Relaxed structures from a DFT study of the aqueous cleavage of the Si-N bond of Si(OH)3-NHCH3 (a cluster model of SiCN) by water; 3 further explicit waters

They can include metastable forms and fragments. Learned potentials proposed many of the starting structures.

The reactants' complex (1 C, 15 H, 1 N, 7 O and 1 Si atoms, singlet), relaxed in B3LYP-D4 in a continuum of water:
25
pbc="F F F"
C -1.747 -0.715 1.455
N -0.978 -1.433 0.397
Si -0.177 -0.347 -0.905
O -1.461 0.271 -1.693
O 0.777 0.633 -0.131
O 0.479 -1.445 -1.915
O -0.234 2.831 0.915
O 3.199 -0.202 0.501
O -2.446 2.541 -0.638
O 2.929 -2.304 -1.205
H -2.544 -0.129 0.98
H -1.067 -0.044 1.993
H -2.184 -1.442 2.151
H -0.249 -2.003 0.846
H -1.858 1.118 -1.35
H -2.488 3.277 -1.267
H 1.376 -1.81 -1.682
H -0.403 2.659 1.853
H 0.184 1.987 0.561
H 3.835 0.459 0.192
H 2.293 0.17 0.273
H 3.142 -1.59 -0.548
H -1.69 2.757 -0.031
H 2.906 -3.125 -0.691
H -1.595 -2.115 -0.062

The products' complex (1 C, 15 H, 1 N, 7 O and 1 Si atoms, singlet), relaxed in B3LYP-D4 in a continuum of water:
25
pbc="F F F"
C -2.689 -0.86 -1.299
N -1.262 -1.161 -1.047
Si 0.303 1.866 0.254
O 0.101 3.495 0.028
O -1.03 1.417 1.157
O 0.345 0.973 -1.054
O 2.2 -0.875 -1.287
O -0.653 -1.356 1.804
O 1.654 1.734 1.203
O 2.116 -1.016 1.412
H -3.019 -0.102 -0.579
H -2.8 -0.473 -2.319
H -3.288 -1.772 -1.179
H -1.111 -1.503 -0.078
H 1.936 0.808 1.38
H 0.328 -1.361 1.752
H -0.644 -0.286 -1.13
H 1.539 -0.114 -1.247
H 3.017 -0.493 -1.639
H -1.207 1.929 1.96
H -0.879 -0.405 1.752
H 0.81 3.973 -0.428
H 2.866 -1.449 1.845
H 2.272 -1.097 0.433
H -0.905 -1.873 -1.693

An intermediate (1 C, 15 H, 1 N, 7 O and 1 Si atoms, singlet), relaxed in B3LYP-D4 in a continuum of water:
25
pbc="F F F"
C 0.967 -2.125 2.486
N 1.357 -2.015 1.063
Si 0.831 -0.398 0.032
O -0.739 -0.821 0.353
O 1.741 0.458 1.151
O 1.65 -1.149 -1.229
O -1.298 2.804 0.353
O -2.939 0.699 -0.526
O 0.367 1.028 -0.91
O -1.459 0.611 -2.911
H -0.125 -2.068 2.568
H 1.414 -1.297 3.049
H 1.314 -3.08 2.906
H 2.375 -2.107 0.99
H -1.47 -0.252 0.024
H 1.114 1.529 -1.273
H 1.593 -0.687 -2.077
H -1.333 3.626 -0.16
H 1.704 1.419 1.047
H -2.564 1.538 -0.18
H -2.628 0.68 -1.458
H -0.629 2.24 -0.11
H -1.496 1.395 -3.48
H -0.733 0.794 -2.264
H 0.986 -2.823 0.555

An intermediate (1 C, 15 H, 1 N, 7 O and 1 Si atoms, singlet), relaxed in B3LYP-D4 in a continuum of water:
25
pbc="F F F"
C -0.256 -3.541 0.908
N 0.392 -2.223 1.115
Si -0.163 -0.709 0.037
O -1.7 -0.885 0.643
O 0.92 0.22 0.835
O 0.309 -1.547 -1.317
O 1.221 2.715 0.265
O 1.22 1.964 -2.18
O -0.781 0.716 -1.074
O -1.334 2.869 0.294
H 0.178 -4.286 1.589
H -0.101 -3.859 -0.13
H -1.331 -3.449 1.102
H 0.283 -1.951 2.098
H -2.397 -0.343 0.25
H -0.051 1.141 -1.639
H 0.093 -1.162 -2.178
H 1.884 3.222 0.753
H 1.058 1.215 0.626
H 0.955 2.686 -2.77
H 1.345 2.386 -1.255
H -1.682 2.7 1.183
H -1.148 1.503 -0.547
H -0.319 2.946 0.401
H 1.405 -2.328 0.99
